Relaxed crystal structures

FeGeSbO6 (P42nm), relaxed in r2SCAN+U:
{"group": "P4_2nm", "cell": {"a": 4.569, "c": 9.025}, "sites": [["Fe", "2a", 0, 0, 0], ["Ge", "2a", 0, 0, 0.3324], ["Sb", "2a", 0, 0, 0.6668], ["O", "4c", 0.1893, 0.1893, 0.4936], ["O", "4c", 0.1918, 0.1918, 0.1741], ["O", "4c", 0.2037, 0.2037, 0.8306]]}

FeVSbO6 (P42nm), relaxed in r2SCANh:
{"group": "P4_2nm", "cell": {"a": 4.556, "c": 9.101}, "sites": [["Fe", "2a", 0, 0, 0], ["V", "2a", 0, 0, 0.3313], ["Sb", "2a", 0, 0, 0.6639], ["O", "4c", 0.1917, 0.1917, 0.4936], ["O", "4c", 0.1953, 0.1953, 0.1672], ["O", "4c", 0.2047, 0.2047, 0.8269]]}
